Relaxed surfaces of Pd3S2 (R32)

Miller indices refer to the conventional cell with roughly a = 6.2 Å, c = 7.9 Å. A slab's termination, or an adsorbate's site, needn't be the most stable one. Unless it was free, the lattice is the bulk crystal's, which may come from another functional.

A (32-51) slab (27 Pd and 18 S atoms), relaxed in r2SCAN with the first 18 atoms held:
45
Lattice="4.4146 0 0 0.503 16.0757 0 0 0 25.1999" pbc="T T F"
S 1.112 0.307 10.792
Pd 1.314 4.363 10.774
Pd 0.302 8.392 10.85
Pd 3.503 5.96 11.087
S 3.504 3.517 11.42
S 1.313 6.5 12.003
Pd 1.515 10.556 11.985
Pd 0.503 14.586 12.062
Pd 3.705 12.153 12.298
S 3.705 9.711 12.631
Pd 1.213 0.674 13.197
S 1.514 12.693 13.214
Pd 0.201 4.703 13.273
Pd 3.403 2.271 13.509
S 3.907 15.904 13.842
S 1.212 2.811 14.426
Pd 1.414 6.867 14.408
Pd 0.402 10.897 14.485
Pd 4.407 0.283 7.435
S 4.391 2.68 7.387
S 2.687 15.519 7.576
Pd 2.169 1.889 7.711
S 2.366 6.214 7.902
Pd 4.591 6.752 8.516
S 4.621 9.192 8.521
Pd 3.265 4.281 8.642
Pd 2.423 8.37 8.929
Pd 1.539 14.184 9.452
Pd 0.103 2.137 9.75
Pd 3.928 10.854 9.899
Pd 3.706 15.718 9.856
S 3.824 13.18 10.086
Pd 3.591 8.478 14.815
S 3.602 6.063 15.05
Pd 0.112 0.997 15.709
S 1.352 8.956 15.689
Pd 1.619 13.056 15.693
Pd 3.836 14.619 16.022
S 3.843 12.266 16.184
S 1.619 15.162 16.763
Pd 1.315 3.14 16.924
Pd 0.438 7.069 16.87
Pd 3.532 4.704 17.217
S 3.53 2.353 17.413
S 1.327 5.255 17.991

A (01-12) slab (30 Pd and 20 S atoms), relaxed in r2SCAN with the first 20 atoms held:
50
Lattice="7.588 0 0 2.4513 7.1811 0 0 0 29.2431" pbc="T T F"
Pd 1.157 2.319 11.823
Pd 6.176 5.91 11.823
Pd 3.746 2.803 12.637
Pd 8.765 6.394 12.637
Pd 2.451 0.509 13.451
Pd 7.471 4.1 13.451
S 1.805 2.781 14.157
S 6.824 6.372 14.157
S 5.549 2.85 14.273
S 2.981 6.441 14.273
Pd 6.176 0.606 14.979
Pd 3.608 4.196 14.979
Pd 1.177 1.09 15.792
Pd 6.197 4.68 15.792
Pd 4.903 2.386 16.606
Pd 2.334 5.977 16.606
S 6.824 1.068 17.312
S 4.256 4.658 17.312
S 2.981 1.137 17.428
S 8.001 4.727 17.428
S 2.578 1.997 7.706
S 7.618 5.601 7.712
S 6.099 2.596 8.066
Pd 8.341 3.367 8.11
S 3.574 6.187 8.057
Pd 5.789 6.956 8.117
Pd 3.552 3.917 8.485
Pd 6.119 0.324 8.595
Pd 6.254 4.548 9.449
Pd 1.252 0.947 9.456
Pd 4.997 2.225 10.224
Pd 2.447 5.772 10.204
S 6.961 0.87 10.995
S 4.394 4.476 11.016
S 3.099 0.991 11.169
S 8.116 4.57 11.17
Pd 6.196 6.165 17.923
Pd 1.162 2.558 18.067
Pd 8.638 6.661 19
Pd 3.896 2.962 19.054
Pd 3.893 7.177 19.052
Pd 7.822 4.297 19.965
Pd 5.978 6.334 20.547
Pd 6.198 2.098 20.652
S 5.205 4.22 20.706
S 7.569 0.258 20.814
S 3.989 1.33 20.835
Pd 1.692 1.97 20.843
Pd 3.042 5.164 20.782
S 1.416 3.978 21.835

A (02-21) slab (36 Pd and 24 S atoms), relaxed in r2SCAN with the first 26 atoms held:
60
Lattice="6.3139 0 0 -0.2814 10.7687 0 0 0 29.4526" pbc="T T F"
S 4.76 4.408 11.589
S 1.462 9.792 11.589
Pd 5.536 2.149 12.198
Pd 2.238 7.533 12.198
S 1.554 2.666 12.806
S 4.571 8.051 12.806
Pd 0.919 0.398 13.422
Pd 3.935 5.782 13.422
Pd 0 4.449 13.502
Pd 3.016 9.833 13.502
S 4.9 0.792 14.117
S 1.603 6.176 14.117
Pd 2.379 3.917 14.726
Pd 5.395 9.301 14.726
S 4.711 4.435 15.335
S 1.414 9.819 15.335
Pd 0.141 0.833 16.031
Pd 4.075 2.166 15.951
Pd 3.157 6.218 16.031
Pd 0.778 7.55 15.951
S 1.743 2.56 16.646
S 4.76 7.945 16.646
Pd 2.52 0.301 17.255
Pd 5.536 5.686 17.255
S 4.852 0.819 17.864
S 1.554 6.203 17.864
S 1.318 10.371 7.458
S 4.44 5.014 7.757
S 0.897 2.688 8.498
Pd 6.15 0.471 8.689
S 5.117 8.907 8.686
Pd 4.752 2.939 8.75
Pd 2.41 4.58 8.78
Pd 3.662 7.078 8.837
Pd 1.226 8.414 8.754
Pd 2.524 1.055 9.011
Pd 6.104 5.945 9.066
S 1.758 6.508 10.021
S 4.514 1.034 10.286
Pd 3.372 9.518 10.292
Pd 0.476 3.798 10.545
Pd 5.91 8.431 10.941
Pd 3.046 2.844 11.017
Pd 0.98 3.891 18.464
Pd 4.246 9.266 18.537
Pd 3.304 2.446 18.759
Pd 0.091 7.505 19.053
S 4.953 4.446 19.211
S 1.721 10.218 19.472
Pd 5.416 2.572 20.425
Pd 2.328 8.28 20.531
S 2.092 3.656 20.579
S 4.658 7.78 20.57
Pd 3.934 0.073 20.657
Pd 1.513 1.369 20.705
Pd 0.308 5.285 20.73
Pd 3.571 5.593 20.683
Pd -0.146 9.662 20.767
S 5.796 0.833 21.88
S 1.862 6.502 21.992

A (02-21) slab (48 Pd and 32 S atoms), relaxed in r2SCAN with the first 26 atoms held:
80
Lattice="6.3139 0 0 -0.2814 10.7687 0 0 0 34.5101" pbc="T T F"
S 4.9 0.792 14.117
S 1.603 6.176 14.117
Pd 2.379 3.917 14.726
Pd 5.395 9.301 14.726
S 4.711 4.435 15.335
S 1.414 9.819 15.335
Pd 0.141 0.833 16.031
Pd 4.075 2.166 15.951
Pd 3.157 6.218 16.031
Pd 0.778 7.55 15.951
S 1.743 2.56 16.646
S 4.76 7.945 16.646
Pd 2.52 0.301 17.255
Pd 5.536 5.686 17.255
S 4.852 0.819 17.864
S 1.554 6.203 17.864
Pd 0.919 3.935 18.48
Pd 3.935 9.319 18.48
Pd 3.298 2.602 18.559
Pd 0 7.986 18.559
S 4.9 4.329 19.175
S 1.603 9.713 19.175
Pd 5.677 2.07 19.784
Pd 2.379 7.454 19.784
S 1.695 2.587 20.393
S 4.711 7.972 20.393
S 4.165 4.939 7.738
S 0.718 2.516 7.906
S 1.536 10.077 7.956
S 4.896 8.743 8.528
Pd 2.163 4.239 8.682
Pd 6.22 0.348 8.837
Pd 4.916 2.952 8.772
Pd 2.462 1.401 8.907
Pd 0.947 8.023 8.87
Pd 5.969 5.602 8.962
Pd 3.508 6.835 9.107
Pd 3.041 9.592 9.837
S 4.43 1.045 10.223
S 1.568 6.129 10.177
Pd 5.421 8.643 10.842
Pd 0.703 4.067 10.999
Pd 3.149 2.868 11.085
S 1.325 9.6 11.637
S 4.783 4.425 11.72
Pd 2.452 7.527 11.94
Pd 5.565 2.135 12.248
S 1.541 2.629 12.791
S 4.585 8.051 12.89
Pd 0.973 0.361 13.409
Pd 3.07 9.813 13.355
Pd 3.937 5.81 13.454
Pd -0.009 4.47 13.579
Pd 3.155 9.815 21.05
Pd 1.03 0.393 21.115
Pd 0.125 4.387 21.083
Pd 4.023 5.687 21.054
S 5.027 0.73 21.685
S 1.745 6.072 21.71
Pd 2.51 3.727 22.32
Pd 5.537 9.248 22.302
S 1.565 9.722 22.795
S 4.817 4.276 22.863
Pd 0.989 7.434 23.498
Pd 4.553 1.984 23.62
Pd 3.276 5.911 23.828
Pd 0.444 0.217 24.145
S 4.989 7.962 24.257
S 2.001 2.947 24.562
Pd 5.393 6.069 25.468
S 4.974 0.505 25.614
Pd 2.645 1.023 25.624
S 2.115 7.152 25.606
Pd 3.933 3.579 25.729
Pd 3.587 9.091 25.726
Pd 1.498 4.876 25.772
Pd 0.326 8.782 25.787
Pd 0.141 2.396 25.853
S 5.79 4.351 26.947
S 1.884 9.991 27.052

A (11-23) slab (18 Pd and 12 S atoms), relaxed in r2SCAN with the first 11 atoms held:
30
Lattice="4.4146 0 0 -0.1006 9.7804 0 0 0 27.1123" pbc="T T F"
Pd 0.811 5.484 11.596
Pd 4.113 1.64 12.047
S 3.001 6.465 12.008
Pd 2.9 8.898 12.047
S 0.709 3.582 13.113
Pd 0.71 9.423 13.588
S 3.001 0.623 13.999
Pd 2.9 3.056 14.038
Pd 4.012 5.578 14.038
S 0.609 7.52 15.104
Pd 0.71 3.581 15.579
S 0.783 3.384 7.258
Pd 2.998 3.172 7.998
Pd 0.673 5.415 8.333
S 2.135 7.133 8.906
Pd 0.784 2.643 9.594
Pd 0.058 7.579 9.942
Pd 2.881 5.152 9.95
S 2.993 2.842 10.347
S 0.722 9.489 11.154
S 2.842 4.643 15.963
Pd 2.845 7.056 16.044
Pd 3.901 9.604 15.994
S 0.713 1.673 17.115
Pd 0.686 7.752 17.54
Pd 3.743 3.833 17.873
S 2.882 8.539 17.964
Pd 2.925 1.209 18.05
Pd 0.766 2.151 19.436
S 2.959 2.859 19.837

A (12-32) slab (36 Pd and 24 S atoms), relaxed in r2SCAN with the first 26 atoms held:
60
Lattice="9.7809 0 0 -1.8109 9.7949 0 0 0 25.1141" pbc="T T F"
Pd 2.951 1.487 10.734
S 5.385 1.573 10.729
Pd 6.936 6.385 10.734
S -0.411 6.47 10.729
S 2.449 3.9 10.795
S 6.434 8.797 10.795
Pd 0.441 2.527 11.197
Pd 4.426 7.425 11.197
Pd 6.389 3.763 11.253
Pd 0.593 8.66 11.253
Pd 8.793 0.623 12.529
S 1.445 0.709 12.524
Pd 2.997 5.52 12.529
S 5.43 5.606 12.524
S 8.29 3.036 12.59
S 2.494 7.933 12.59
Pd 6.282 1.663 12.992
Pd 2.449 2.899 13.048
Pd 0.486 6.56 12.992
Pd 6.434 7.796 13.048
S 1.491 4.742 14.319
Pd 8.838 4.656 14.323
Pd 3.042 9.553 14.323
S 5.476 9.639 14.319
S 4.35 2.171 14.385
S 8.336 7.069 14.385
S 5.478 0.936 6.6
Pd 4.973 8.937 7.037
S 7.208 8.36 7.168
Pd 2.417 9.305 7.841
S 5.685 4.395 7.925
Pd 6.604 2.217 8.097
Pd 5.906 6.654 8.135
Pd 8.956 0.641 8.17
S 3.686 7.445 8.691
S 9.159 2.772 8.923
Pd 7.738 4.577 8.901
S 0.485 9.654 9.017
Pd 1.364 7.22 9.113
Pd -1.348 8.148 9.248
Pd 4.361 3.294 9.41
Pd 4.47 9.589 9.64
Pd 0.542 4.696 9.65
Pd 5.117 5.926 14.814
Pd 2.358 0.819 14.869
Pd 8.396 2.03 14.901
Pd 2.435 6.924 15.01
Pd 5.969 3.24 15.562
Pd 3.286 3.995 15.558
Pd -1.081 8.718 16.145
S 1.404 8.813 16.119
S 0.468 1.317 16.239
Pd 7.495 6.15 16.277
S 7.967 3.884 16.432
Pd 4.56 1.027 16.618
S 3.811 5.952 16.74
Pd 4.728 8.045 16.816
Pd 8.304 0.299 16.99
S 6.915 7.906 17.632
S 6.2 0.281 17.971
